Relaxed surfaces of Zr2ZnRe3 (P63/mmc)

Miller indices refer to the conventional cell with roughly a = 5.2 Å, c = 8.7 Å. A slab's termination, or an adsorbate's site, needn't be the most stable one. Unless it was free, the lattice is the bulk crystal's, which may come from another functional.

A (0001) slab (24 Re, 8 Zn and 16 Zr atoms), relaxed in r2SCAN:
48
Lattice="5.2055 0 0 0 9.0162 0 0 0 32.3963" pbc="T T F"
Zn 0 0.002 7.482
Zr 0 2.956 8.238
Zr 2.603 7.569 8.193
Re 1.315 0.771 9.682
Re 3.89 0.771 9.682
Re 2.603 3.005 9.673
Re 1.29 5.261 9.654
Re 3.915 5.261 9.654
Re 0 7.482 9.661
Zr 0 3.031 11.276
Zr 2.603 7.488 11.266
Zn 2.603 4.509 11.844
Zn 0 9.01 11.857
Zr 2.603 1.506 12.42
Zr 0 6.007 12.427
Re 0 1.538 14.025
Re 1.273 3.741 14.026
Re 3.933 3.741 14.026
Re 2.603 6.043 14.023
Re 1.331 8.247 14.024
Re 3.875 8.247 14.024
Zr 2.603 1.502 15.605
Zr 0 6.01 15.613
Zn 2.603 4.512 16.199
Zn 0 9.013 16.197
Zr 0 3.006 16.791
Zr 2.603 7.515 16.783
Re 1.33 0.767 18.371
Re 3.876 0.767 18.371
Re 2.603 2.97 18.371
Re 1.272 5.277 18.372
Re 3.934 5.277 18.372
Re 0 7.482 18.374
Zr 0 3.002 19.976
Zr 2.603 7.518 19.97
Zn 2.603 4.514 20.54
Zn 0 9.015 20.553
Zr 2.603 1.477 21.121
Zr 0 6.036 21.13
Re 0 1.503 22.723
Re 1.287 3.737 22.715
Re 3.918 3.737 22.715
Re 2.603 6.042 22.735
Re 1.312 8.263 22.742
Re 3.893 8.263 22.742
Zr 2.603 1.552 24.158
Zr 0 5.956 24.203
Zn 2.603 4.506 24.915

A (0001) slab (12 Re, 4 Zn and 8 Zr atoms), relaxed in r2SCAN with the first 12 atoms held:
24
Lattice="5.2055 0 0 -2.6028 4.5081 0 0 0 31.8118" pbc="T T F"
Zn 0 0 11.849
Zr 2.603 1.503 12.434
Re 0 1.537 14.024
Re -1.272 3.74 14.024
Re 1.272 3.74 14.024
Zr 2.603 1.503 15.614
Zn 0 0 16.198
Zr 0 3.005 16.783
Re 1.331 0.768 18.373
Re 3.875 0.768 18.373
Re 2.603 2.971 18.373
Zr 0 3.005 19.963
Zn 0 0 7.517
Zr 0 3.005 8.158
Re 1.312 0.758 9.675
Re 3.893 0.758 9.675
Re 2.603 2.993 9.675
Zr 0 3.005 11.276
Zn 0 0 20.552
Zr 2.603 1.503 21.121
Re 0 1.522 22.733
Re -1.285 3.747 22.733
Re 1.285 3.747 22.733
Zr 2.603 1.503 24.12
